Relaxed structures from a DFT study of the reaction Ru(chd)(CO)3 → Ru(chd)(CO)2* + CO (neutral ligand's displacement; chd = 1,3-cyclohexadiene) on hydroxylated α-Al2O3(0001), with 15.3 bridging OH per nm²

They can include metastable forms and reference structures, such as a clean host or a free molecule. Learned potentials proposed many of the starting structures, and made any amorphous part.

A slab (Al49C8H29O86Ru), relaxed in r2SCAN+rVV10 with the first 35 atoms held:
173
Lattice="12.5758 0 0 -6.2879 10.891 0 0 0 25" pbc="T T F"
Al 0.001 0 6
Al 8.085 1.556 6
Al 3.594 3.112 6
Al -0.897 4.668 6
Al 7.187 6.224 6
Al 2.696 7.78 6
Al -1.796 9.335 6
O 11.002 0.59 6.137
O 1.299 1.069 6.137
O 3.871 1.453 6.137
O 6.511 2.146 6.137
O 9.383 2.625 6.137
O -0.621 3.009 6.137
O 2.019 3.702 6.137
O 4.892 4.181 6.137
O 7.464 4.565 6.137
O -2.472 5.258 6.137
O 0.401 5.737 6.137
O 2.972 6.121 6.137
O 5.612 6.814 6.137
O -4.091 7.293 6.137
O -1.519 7.677 6.137
O 1.121 8.369 6.137
O 3.994 8.848 6.137
O 6.565 9.233 6.137
O -3.37 9.925 6.137
O -0.498 10.404 6.137
O 2.074 10.788 6.137
Al 5.39 1.038 7.002
Al 0.899 2.594 7.002
Al 8.984 4.149 7.002
Al 4.492 5.705 7.002
Al 0.001 7.261 7.002
Al -4.49 8.817 7.002
Al 3.594 10.373 7.002
Al 2.695 0.519 7.282
Al 10.78 2.075 7.281
Al 6.29 3.631 7.281
Al 1.797 5.187 7.281
Al -2.695 6.742 7.28
Al 5.391 8.299 7.281
Al 0.899 9.855 7.28
O 4.275 0.066 8.28
O 6.789 0.558 8.276
O 9.597 0.932 8.278
O -0.215 1.622 8.28
O 2.297 2.12 8.283
O 5.107 2.491 8.28
O 7.87 3.177 8.279
O 10.382 3.671 8.276
O 0.618 4.045 8.282
O 3.377 4.732 8.284
O 5.889 5.224 8.28
O 8.699 5.6 8.278
O -1.115 6.289 8.278
O 1.401 6.782 8.279
O 4.206 7.154 8.281
O 6.97 7.844 8.279
O -3.092 8.338 8.278
O -0.284 8.712 8.279
O 2.478 9.401 8.278
O 4.993 9.894 8.277
O -4.774 10.268 8.278
Al -0.899 4.667 9.149
Al 2.695 7.781 9.148
Al 0.002 0 9.15
Al 8.085 1.553 9.151
Al 3.597 3.11 9.154
Al 7.188 6.221 9.151
Al -1.796 9.335 9.152
Al 5.389 1.036 9.612
Al 0.897 2.596 9.617
Al 8.98 4.147 9.611
Al 4.49 5.705 9.611
Al -0.006 7.265 9.608
Al -4.493 8.816 9.611
Al 3.591 10.374 9.611
O 8.361 0.116 10.465
O 11.187 0.476 10.464
O 1.114 0.965 10.464
O 3.864 1.677 10.457
O 6.701 2.032 10.457
O 9.2 2.518 10.465
O -0.623 3.234 10.461
O 2.209 3.601 10.493
O 4.695 4.081 10.482
O 7.46 4.786 10.461
O -2.291 5.144 10.466
O 0.206 5.634 10.455
O 2.972 6.33 10.477
O 5.798 6.7 10.463
O 8.297 7.186 10.466
O -1.522 7.9 10.463
O 1.307 8.255 10.466
O 3.806 8.74 10.458
O 6.565 9.455 10.461
O -3.187 9.812 10.466
O -0.683 10.298 10.466
Al 2.695 0.513 11.39
Al 10.783 2.071 11.391
Al 6.297 3.624 11.384
Al 1.773 5.193 11.377
Al -2.696 6.74 11.389
Al 5.395 8.296 11.376
Al 0.9 9.85 11.393
Al 12.554 0.019 11.721
Al 8.067 1.573 11.723
Al 3.583 3.117 11.73
Al -0.929 4.685 11.719
Al 7.164 6.238 11.725
Al 2.678 7.797 11.716
Al -1.82 9.353 11.722
O 5.134 2.634 12.531
O 4.223 7.322 12.55
O 6.938 0.441 12.605
H 4.82 0.598 12.643
O 9.606 1.095 12.567
O -0.427 1.536 12.618
O 2.451 1.998 12.605
O 7.661 3.094 12.623
O -2.039 3.552 12.615
O 0.623 4.228 12.555
O 6.026 5.108 12.594
O 8.705 5.762 12.565
O -1.323 6.209 12.624
O 1.542 6.66 12.583
H -0.575 6.829 12.643
O 6.76 7.759 12.629
O -2.949 8.222 12.605
O -0.279 8.878 12.573
O 2.275 9.309 12.634
O 5.14 9.773 12.603
O -4.771 10.437 12.571
O -2.22 10.874 12.623
H 0.325 2.149 12.668
H 8.412 3.71 12.658
O 3.213 4.644 12.736
H 3.978 5.252 12.667
H 7.515 8.372 12.659
H 3.023 9.93 12.659
H -1.646 3.271 13.446
H 4.408 7.623 13.438
H -2.572 7.946 13.443
H 5.532 9.505 13.438
H 7.304 0.186 13.455
H 9.78 1.343 13.475
H 2.821 1.733 13.452
H 5.351 2.771 13.452
H 0.761 4.504 13.465
H 6.343 4.822 13.454
H 8.877 5.992 13.477
H 1.845 6.389 13.455
H -0.129 9.158 13.476
H -4.616 10.705 13.477
H 5.224 6.457 14.798
H 2.889 7.434 14.755
Ru 3.06 4.489 15.108
C 1.584 3.337 15.207
O 0.704 2.625 15.442
C 4.325 3.156 15.442
C 3.193 6.687 15.484
C 4.513 6.147 15.561
O 5.095 2.403 15.867
C 2.232 6.102 16.333
H 1.191 6.402 16.313
H 5.975 5.211 16.816
C 5.113 5.871 16.928
C 2.76 5.024 17.143
H 5.495 6.809 17.349
H 2.03 4.445 17.702
C 4.073 5.245 17.869
H 4.43 4.287 18.253
H 3.9 5.884 18.743

A slab (Al49C8H29O86Ru), relaxed in r2SCAN+rVV10 with the first 35 atoms held:
173
Lattice="12.5758 0 0 -6.2879 10.891 0 0 0 25" pbc="T T F"
Al 0.001 0 6
Al 8.085 1.556 6
Al 3.594 3.112 6
Al -0.897 4.668 6
Al 7.187 6.224 6
Al 2.696 7.78 6
Al -1.796 9.335 6
O 11.002 0.59 6.137
O 1.299 1.069 6.137
O 3.871 1.453 6.137
O 6.511 2.146 6.137
O 9.383 2.625 6.137
O -0.621 3.009 6.137
O 2.019 3.702 6.137
O 4.892 4.181 6.137
O 7.464 4.565 6.137
O -2.472 5.258 6.137
O 0.401 5.737 6.137
O 2.972 6.121 6.137
O 5.612 6.814 6.137
O -4.091 7.293 6.137
O -1.519 7.677 6.137
O 1.121 8.369 6.137
O 3.994 8.848 6.137
O 6.565 9.233 6.137
O -3.37 9.925 6.137
O -0.498 10.404 6.137
O 2.074 10.789 6.137
Al 5.391 1.038 7.002
Al 0.899 2.594 7.002
Al 8.984 4.149 7.002
Al 4.492 5.705 7.002
Al 0.001 7.261 7.002
Al -4.491 8.817 7.002
Al 3.594 10.373 7.002
Al 2.694 0.52 7.283
Al 10.781 2.074 7.281
Al 6.288 3.632 7.281
Al 1.799 5.187 7.281
Al -2.696 6.741 7.278
Al 5.391 8.3 7.281
Al 0.9 9.854 7.28
O 4.278 0.064 8.285
O 6.787 0.556 8.283
O 9.596 0.931 8.278
O -0.211 1.622 8.279
O 2.302 2.117 8.284
O 5.106 2.487 8.285
O 7.867 3.174 8.278
O 10.381 3.67 8.271
O 0.621 4.048 8.282
O 3.378 4.734 8.283
O 5.887 5.225 8.276
O 8.699 5.6 8.273
O -1.114 6.289 8.278
O 1.399 6.787 8.277
O 4.205 7.156 8.277
O 6.971 7.847 8.276
O -3.091 8.336 8.276
O -0.285 8.713 8.285
O 2.474 9.402 8.281
O 4.993 9.897 8.276
O -4.772 10.269 8.278
Al 8.086 1.556 9.148
Al -0.899 4.661 9.146
Al 7.185 6.222 9.149
Al 2.697 7.781 9.149
Al -1.803 9.332 9.147
Al 0.004 0.003 9.156
Al 3.598 3.114 9.161
Al 5.389 1.034 9.613
Al 0.906 2.595 9.62
Al 8.979 4.148 9.607
Al 4.491 5.71 9.612
Al -0.005 7.261 9.603
Al -4.499 8.817 9.609
Al 3.598 10.379 9.611
O -0.622 3.237 10.447
O 7.461 4.79 10.447
O 8.356 0.124 10.468
O 11.191 0.485 10.463
O 1.124 0.968 10.473
O 3.876 1.659 10.48
O 6.692 2.031 10.474
O 9.203 2.517 10.456
O 2.226 3.588 10.484
O 4.699 4.077 10.477
O -2.287 5.139 10.456
O 0.215 5.649 10.465
O 2.961 6.336 10.467
O 5.801 6.711 10.451
O 8.295 7.183 10.453
O -1.526 7.884 10.472
O 1.298 8.25 10.483
O 3.806 8.746 10.45
O 6.569 9.466 10.461
O -3.184 9.807 10.464
O -0.683 10.287 10.486
Al 2.701 0.507 11.407
Al 10.79 2.079 11.392
Al 6.301 3.649 11.389
Al 1.794 5.185 11.372
Al -2.729 6.708 11.38
Al 5.406 8.316 11.4
Al 0.908 9.851 11.371
Al -0.014 0.031 11.733
Al 8.08 1.589 11.712
Al 3.609 3.098 11.745
Al -0.909 4.691 11.714
Al 7.153 6.254 11.723
Al 2.717 7.814 11.72
Al -1.833 9.304 11.709
O 0.642 4.241 12.51
O 4.244 7.369 12.509
O 6.893 0.473 12.624
O 9.6 1.103 12.57
O -0.42 1.555 12.618
O 2.48 1.997 12.628
O 5.148 2.775 12.632
O 7.675 3.105 12.602
O -2.033 3.563 12.6
H 8.422 3.726 12.647
O 6.011 5.132 12.56
H 4.066 5.222 12.552
O 8.68 5.744 12.55
O -1.376 6.19 12.631
O 6.774 7.779 12.614
O -2.974 8.199 12.583
H 7.53 8.388 12.649
O -0.273 8.817 12.606
O 2.251 9.338 12.606
O 5.132 9.804 12.588
O -4.761 10.446 12.576
O -2.216 10.807 12.648
H 4.893 0.422 12.651
H 0.322 2.181 12.664
O 3.253 4.684 12.669
O 1.688 6.654 12.714
H -0.79 6.953 12.674
H 3.01 9.944 12.664
H 0.874 7.128 12.914
H 5.572 1.978 12.955
H 0.828 4.455 13.447
H 6.245 4.779 13.423
H 7.293 0.201 13.457
H 9.776 1.345 13.479
H 2.792 1.771 13.508
H -1.669 3.308 13.452
H 8.863 5.931 13.47
H 4.326 7.292 13.467
H -2.714 7.969 13.477
H -0.168 9.165 13.496
H 5.409 9.506 13.458
H -4.62 10.685 13.493
H 5.358 6.28 14.432
Ru 2.594 5.529 14.674
H 4.643 4.074 15.149
C 1.489 4.128 15.24
C 4.652 6.232 15.257
C 4.276 4.92 15.739
O 1.04 3.243 15.848
C 1.844 6.595 15.927
H 5.221 8.249 15.902
C 4.823 7.297 16.249
O 1.292 7.341 16.62
C 4.325 4.656 17.224
H 3.703 3.798 17.489
H 5.362 4.373 17.459
C 4.521 7.147 17.546
C 3.951 5.868 18.081
H 2.859 5.953 18.147
H 4.651 7.977 18.233
H 4.288 5.705 19.108

A slab (Al49C9H29O87Ru), relaxed in r2SCAN+rVV10 with the first 35 atoms held:
175
Lattice="12.5758 0 0 -6.2879 10.891 0 0 0 25" pbc="T T F"
Al 0.001 0 6
Al 8.085 1.556 6
Al 3.594 3.112 6
Al -0.897 4.668 6
Al 7.187 6.224 6
Al 2.696 7.78 6
Al -1.796 9.335 6
O 11.002 0.59 6.137
O 1.299 1.069 6.137
O 3.871 1.453 6.137
O 6.511 2.146 6.137
O 9.383 2.625 6.137
O -0.621 3.009 6.137
O 2.019 3.702 6.137
O 4.892 4.181 6.137
O 7.464 4.565 6.137
O -2.472 5.258 6.137
O 0.401 5.737 6.137
O 2.972 6.121 6.137
O 5.612 6.814 6.137
O -4.091 7.293 6.137
O -1.519 7.677 6.137
O 1.121 8.369 6.137
O 3.994 8.848 6.137
O 6.565 9.233 6.137
O -3.37 9.925 6.137
O -0.498 10.404 6.137
O 2.074 10.789 6.137
Al 5.391 1.038 7.002
Al 0.899 2.594 7.002
Al 8.984 4.149 7.002
Al 4.492 5.705 7.002
Al 0.001 7.261 7.002
Al -4.491 8.817 7.002
Al 3.594 10.373 7.002
Al 2.696 0.519 7.281
Al 10.78 2.075 7.281
Al 6.289 3.63 7.281
Al 1.797 5.187 7.28
Al -2.694 6.743 7.281
Al 5.39 8.299 7.28
Al 0.899 9.855 7.28
O 4.275 0.066 8.281
O 6.788 0.559 8.278
O 9.597 0.933 8.279
O -0.215 1.622 8.28
O 2.298 2.116 8.278
O 5.106 2.49 8.279
O 7.868 3.177 8.282
O 10.382 3.67 8.278
O 0.615 4.045 8.279
O 3.378 4.733 8.281
O 5.89 5.228 8.28
O 8.699 5.6 8.279
O -1.114 6.288 8.279
O 1.4 6.782 8.276
O 4.209 7.156 8.278
O 6.969 7.844 8.282
O -3.094 8.339 8.278
O -0.284 8.712 8.278
O 2.479 9.401 8.277
O 4.993 9.894 8.276
O -4.775 10.268 8.279
Al 2.696 7.78 9.145
Al -6.287 10.889 9.149
Al 8.085 1.554 9.154
Al 3.595 3.11 9.151
Al -0.897 4.666 9.151
Al 7.189 6.222 9.151
Al -1.796 9.333 9.153
Al 5.388 1.037 9.612
Al 0.896 2.594 9.611
Al 8.981 4.148 9.612
Al 4.49 5.707 9.61
Al -0.004 7.262 9.61
Al -4.493 8.818 9.612
Al 3.59 10.376 9.61
O 8.357 0.12 10.461
O 11.19 0.479 10.462
O 1.115 0.965 10.465
O 3.869 1.678 10.464
O 6.694 2.034 10.469
O 9.196 2.518 10.468
O -0.622 3.232 10.464
O 2.203 3.59 10.47
O 4.706 4.078 10.468
O 7.461 4.79 10.464
O -2.288 5.145 10.467
O 0.213 5.632 10.464
O 2.972 6.344 10.462
O 5.791 6.702 10.478
O 8.297 7.187 10.467
O -1.524 7.899 10.46
O 1.306 8.259 10.459
O 3.807 8.746 10.46
O 6.565 9.455 10.464
O -3.188 9.812 10.47
O -0.686 10.298 10.467
Al 2.699 0.518 11.387
Al 10.78 2.072 11.389
Al 6.291 3.629 11.385
Al 1.794 5.186 11.383
Al -2.691 6.74 11.386
Al 5.387 8.3 11.389
Al 0.897 9.854 11.388
Al 12.557 0.023 11.718
Al 8.065 1.574 11.73
Al 3.572 3.132 11.722
Al -0.921 4.684 11.723
Al 7.168 6.244 11.721
Al 2.67 7.801 11.707
Al -1.817 9.354 11.728
O 6.933 0.445 12.606
O 9.61 1.093 12.555
O -0.422 1.541 12.625
O 2.451 2.002 12.615
O 5.114 2.661 12.569
O 7.661 3.099 12.629
O -2.049 3.555 12.605
O 0.623 4.214 12.57
O 3.179 4.663 12.626
O 6.044 5.115 12.619
H 3.933 5.278 12.604
O 8.707 5.767 12.567
O -1.32 6.207 12.626
O 1.544 6.669 12.598
H -0.566 6.821 12.645
O 4.202 7.343 12.584
O 6.771 7.769 12.63
O -2.941 8.22 12.613
H 7.525 8.385 12.644
O -0.272 8.875 12.553
O 2.273 9.32 12.625
O 5.143 9.781 12.603
H 3.02 9.943 12.634
O -4.769 10.437 12.571
O -2.219 10.878 12.628
H 4.828 0.593 12.65
H 0.327 2.159 12.655
H 8.421 3.705 12.65
H 7.293 0.156 13.448
H 2.855 1.709 13.435
H -1.686 3.264 13.444
H 6.457 4.808 13.431
H 1.932 6.397 13.432
H -2.543 7.936 13.44
H 5.536 9.508 13.436
H 9.823 1.233 13.477
H 5.288 2.909 13.476
H 0.773 4.486 13.475
H 8.888 6.014 13.474
H 4.253 7.712 13.47
H -0.068 9.012 13.477
H -4.609 10.711 13.474
H 5.962 7.185 14.64
H 3.979 5.588 14.709
O 0.85 8.021 15.401
O 4.188 10.814 15.401
C 4.403 5.998 15.62
C 5.502 6.892 15.582
C 1.951 7.98 15.726
C 4.043 9.722 15.722
Ru 3.743 7.958 16.399
H 6.591 8.257 16.832
H 2.894 5.242 16.946
C 3.832 5.79 16.916
C 5.864 7.45 16.852
H 6.88 5.994 18.043
H 5.093 4.54 18.104
C 4.743 5.579 18.106
C 5.934 6.549 18.068
C 3.352 8.46 18.192
H 4.172 5.706 19.028
H 5.963 7.16 18.971
O 3.162 8.702 19.295

A slab (Al49C9H29O87Ru), relaxed in r2SCAN+rVV10 with the first 35 atoms held:
175
Lattice="12.5758 0 0 -6.2879 10.891 0 0 0 25" pbc="T T F"
Al 0.001 0 6
Al 8.085 1.556 6
Al 3.594 3.112 6
Al -0.897 4.668 6
Al 7.187 6.224 6
Al 2.696 7.78 6
Al -1.796 9.335 6
O 11.002 0.59 6.137
O 1.299 1.069 6.137
O 3.871 1.453 6.137
O 6.511 2.146 6.137
O 9.383 2.625 6.137
O -0.621 3.009 6.137
O 2.019 3.702 6.137
O 4.892 4.181 6.137
O 7.464 4.565 6.137
O -2.472 5.258 6.137
O 0.401 5.737 6.137
O 2.972 6.121 6.137
O 5.612 6.814 6.137
O -4.091 7.293 6.137
O -1.519 7.677 6.137
O 1.121 8.369 6.137
O 3.994 8.848 6.137
O 6.565 9.233 6.137
O -3.37 9.925 6.137
O -0.498 10.404 6.137
O 2.074 10.789 6.137
Al 5.391 1.038 7.002
Al 0.899 2.594 7.002
Al 8.984 4.149 7.002
Al 4.492 5.705 7.002
Al 0.001 7.261 7.002
Al -4.491 8.817 7.002
Al 3.594 10.373 7.002
Al 2.695 0.519 7.281
Al 10.78 2.075 7.281
Al 6.289 3.631 7.281
Al 1.797 5.187 7.28
Al -2.694 6.743 7.281
Al 5.39 8.299 7.281
Al 0.899 9.854 7.281
O 4.275 0.066 8.281
O 6.788 0.559 8.278
O 9.597 0.933 8.278
O -0.215 1.622 8.28
O 2.298 2.115 8.278
O 5.106 2.489 8.279
O 7.868 3.177 8.281
O 10.382 3.67 8.278
O 0.615 4.045 8.279
O 3.377 4.733 8.281
O 5.891 5.227 8.279
O 8.699 5.6 8.279
O -1.114 6.289 8.279
O 1.399 6.783 8.276
O 4.209 7.156 8.279
O 6.969 7.844 8.282
O -3.094 8.339 8.278
O -0.284 8.712 8.278
O 2.479 9.401 8.279
O 4.992 9.894 8.277
O -4.775 10.268 8.279
Al 3.595 3.11 9.149
Al -0.896 4.667 9.148
Al 2.696 7.779 9.148
Al 8.086 1.553 9.152
Al 7.189 6.222 9.153
Al -1.796 9.333 9.152
Al -6.287 10.89 9.15
Al 5.388 1.036 9.611
Al 0.896 2.593 9.611
Al 8.981 4.148 9.611
Al 4.489 5.707 9.61
Al -0.003 7.264 9.611
Al -4.494 8.818 9.612
Al 3.591 10.374 9.612
O 8.359 0.119 10.464
O 11.188 0.482 10.462
O 1.114 0.965 10.467
O 3.869 1.678 10.463
O 6.694 2.033 10.468
O 9.196 2.519 10.467
O -0.62 3.233 10.466
O 2.199 3.589 10.472
O 4.707 4.077 10.465
O 7.463 4.789 10.464
O -2.289 5.145 10.465
O 0.214 5.634 10.464
O 2.97 6.344 10.461
O 5.794 6.698 10.476
O 8.297 7.188 10.467
O -1.524 7.899 10.459
O 1.306 8.258 10.463
O 3.807 8.742 10.463
O 6.563 9.456 10.463
O -3.187 9.813 10.469
O -0.686 10.298 10.466
Al 2.696 0.517 11.388
Al 10.781 2.071 11.388
Al 6.292 3.628 11.38
Al 1.794 5.187 11.386
Al -2.693 6.742 11.387
Al 5.392 8.299 11.393
Al 0.897 9.852 11.39
Al 12.555 0.021 11.721
Al 8.063 1.572 11.726
Al 3.574 3.129 11.717
Al -0.924 4.686 11.716
Al 7.166 6.247 11.726
Al 2.672 7.801 11.713
Al -1.819 9.355 11.725
O 6.934 0.443 12.607
O 9.606 1.096 12.564
O -0.424 1.54 12.63
O 2.452 2.003 12.617
O 5.115 2.66 12.568
O 7.666 3.098 12.628
O -2.049 3.555 12.605
H 8.429 3.701 12.643
O 0.614 4.226 12.589
O 3.18 4.66 12.609
O 6.059 5.104 12.632
H 3.924 5.286 12.61
O 8.708 5.768 12.569
O -1.321 6.206 12.624
O 1.552 6.669 12.61
H -0.573 6.827 12.648
O 4.21 7.321 12.571
O 6.759 7.764 12.634
O -2.939 8.221 12.615
O -0.275 8.875 12.554
O 2.271 9.317 12.631
O 5.129 9.784 12.587
H 3.023 9.934 12.65
O -4.768 10.436 12.567
O -2.22 10.878 12.628
H 4.828 0.594 12.65
H 0.328 2.154 12.666
H 7.505 8.387 12.663
H 7.305 0.154 13.444
H 2.86 1.701 13.432
H -1.662 3.271 13.437
H 6.528 4.769 13.402
H 1.962 6.425 13.445
H -2.538 7.941 13.442
H 9.789 1.31 13.478
H 5.28 2.927 13.472
H 0.702 4.599 13.467
H 8.881 6.035 13.472
H 4.339 7.618 13.472
H -0.099 9.041 13.479
H 5.44 9.553 13.464
H -4.604 10.683 13.476
H 4.829 5.727 14.706
H 2.623 4.544 14.794
O 0.067 7.634 15.423
O 4.109 9.523 15.454
C 3.096 4.868 15.715
C 4.349 5.527 15.659
C 1.118 7.341 15.78
C 3.606 8.547 15.79
Ru 2.857 6.931 16.475
C 4.833 6.009 16.918
H 5.707 6.654 16.882
C 2.506 4.793 17.015
H 1.478 4.444 17.059
H 5.544 4.388 18.116
C 4.731 5.123 18.142
H 3.5 3.329 18.212
C 3.368 4.417 18.202
C 2.563 7.523 18.26
H 4.893 5.725 19.038
H 2.844 4.669 19.126
O 2.422 7.812 19.359

A slab (Al49C9H29O87Ru), relaxed in r2SCAN+rVV10 with the first 35 atoms held:
175
Lattice="12.5758 0 0 -6.2879 10.891 0 0 0 25" pbc="T T F"
Al 0.001 0 6
Al 8.085 1.556 6
Al 3.594 3.112 6
Al -0.897 4.668 6
Al 7.187 6.224 6
Al 2.696 7.78 6
Al -1.796 9.335 6
O 11.002 0.59 6.137
O 1.299 1.069 6.137
O 3.871 1.453 6.137
O 6.511 2.146 6.137
O 9.383 2.625 6.137
O -0.621 3.009 6.137
O 2.019 3.702 6.137
O 4.892 4.181 6.137
O 7.464 4.565 6.137
O -2.472 5.258 6.137
O 0.401 5.737 6.137
O 2.972 6.121 6.137
O 5.612 6.814 6.137
O -4.091 7.293 6.137
O -1.519 7.677 6.137
O 1.121 8.369 6.137
O 3.994 8.848 6.137
O 6.565 9.233 6.137
O -3.37 9.925 6.137
O -0.498 10.404 6.137
O 2.074 10.789 6.137
Al 5.391 1.038 7.002
Al 0.899 2.594 7.002
Al 8.984 4.149 7.002
Al 4.492 5.705 7.002
Al 0.001 7.261 7.002
Al -4.491 8.817 7.002
Al 3.594 10.373 7.002
Al 2.695 0.519 7.281
Al 10.78 2.075 7.281
Al 6.288 3.631 7.281
Al 1.798 5.187 7.28
Al -2.694 6.743 7.28
Al 5.39 8.298 7.281
Al 0.899 9.854 7.281
O 4.276 0.065 8.28
O 6.789 0.559 8.278
O 9.597 0.933 8.279
O -0.217 1.621 8.28
O 2.297 2.114 8.276
O 5.107 2.488 8.278
O 7.869 3.177 8.281
O 10.382 3.671 8.278
O 0.614 4.045 8.277
O 3.378 4.733 8.278
O 5.891 5.226 8.277
O 8.7 5.6 8.279
O -1.116 6.29 8.281
O 1.398 6.784 8.279
O 4.208 7.156 8.278
O 6.971 7.845 8.279
O -3.091 8.338 8.278
O -0.283 8.712 8.28
O 2.477 9.4 8.282
O 4.991 9.894 8.278
O -4.775 10.267 8.278
Al 3.594 3.11 9.149
Al -0.897 4.666 9.148
Al 7.187 6.223 9.15
Al -1.795 9.335 9.15
Al 8.086 1.554 9.151
Al 2.697 7.777 9.153
Al -6.287 10.889 9.152
Al 5.387 1.04 9.612
Al 0.897 2.592 9.61
Al 8.979 4.15 9.611
Al 4.49 5.706 9.611
Al -0.002 7.263 9.61
Al -4.495 8.818 9.611
Al 3.59 10.372 9.612
O 8.361 0.122 10.466
O 11.184 0.478 10.467
O 1.11 0.961 10.463
O 3.868 1.676 10.462
O 6.695 2.034 10.47
O 9.198 2.522 10.467
O -0.621 3.233 10.463
O 2.204 3.591 10.46
O 4.706 4.075 10.465
O 7.462 4.788 10.465
O -2.29 5.143 10.472
O 0.213 5.631 10.462
O 2.968 6.343 10.457
O 5.8 6.702 10.461
O 8.3 7.188 10.465
O -1.518 7.902 10.467
O 1.3 8.256 10.478
O 3.804 8.742 10.466
O 6.562 9.455 10.463
O -3.187 9.813 10.467
O -0.682 10.302 10.467
Al 2.693 0.517 11.391
Al 10.782 2.074 11.383
Al 6.288 3.63 11.391
Al 1.799 5.183 11.378
Al -2.696 6.742 11.385
Al 5.391 8.296 11.389
Al 0.902 9.854 11.391
Al 12.552 0.018 11.725
Al 8.064 1.58 11.722
Al 3.571 3.128 11.718
Al -0.915 4.685 11.717
Al 7.164 6.244 11.719
Al 2.676 7.797 11.729
Al -1.821 9.359 11.717
O 4.222 7.319 12.548
O 6.947 0.444 12.619
O 9.605 1.107 12.57
O -0.421 1.544 12.626
O 2.431 2.004 12.583
H 0.342 2.148 12.645
O 5.11 2.653 12.568
O 7.659 3.099 12.63
O -2.028 3.557 12.628
O 0.625 4.22 12.57
O 3.171 4.649 12.624
O 6.032 5.115 12.603
H 3.929 5.259 12.64
O 8.705 5.769 12.574
O -1.315 6.216 12.616
O 1.554 6.662 12.61
H -0.565 6.835 12.621
O 6.763 7.763 12.627
O -2.942 8.223 12.609
O -0.286 8.895 12.597
O 2.273 9.318 12.634
O 5.133 9.78 12.603
O -4.772 10.435 12.571
O -2.223 10.877 12.627
H 4.803 0.616 12.654
H 8.407 3.72 12.661
H 7.512 8.384 12.653
H 3.034 9.923 12.654
H 7.377 0.162 13.43
H -1.587 3.224 13.415
H 1.948 6.34 13.426
H -2.541 7.948 13.437
H 5.495 9.492 13.444
H 9.767 1.379 13.473
H 2.732 1.762 13.46
H 5.273 2.904 13.477
H 0.806 4.491 13.473
H 6.396 4.85 13.45
H 8.842 6.065 13.474
H 4.427 7.444 13.473
H -0.186 9.292 13.463
H -4.606 10.69 13.479
H 0.412 7.368 14.675
H -1.05 5.324 14.764
O 4.082 6.141 15.386
O 1.608 2.371 15.474
C 0.144 6.921 15.627
C -0.663 5.758 15.679
C 3.046 5.785 15.731
C 1.503 3.469 15.79
Ru 1.35 5.264 16.442
C 0.681 7.34 16.888
H 1.433 8.123 16.856
H -1.285 4.204 17.022
C -0.812 5.181 16.98
C -0.218 7.351 18.106
H -0.854 8.244 18.066
C 1.921 4.928 18.227
C -1.08 6.081 18.168
H -2.146 6.339 18.183
H 0.391 7.449 19.006
H -0.887 5.529 19.09
O 2.204 4.765 19.325
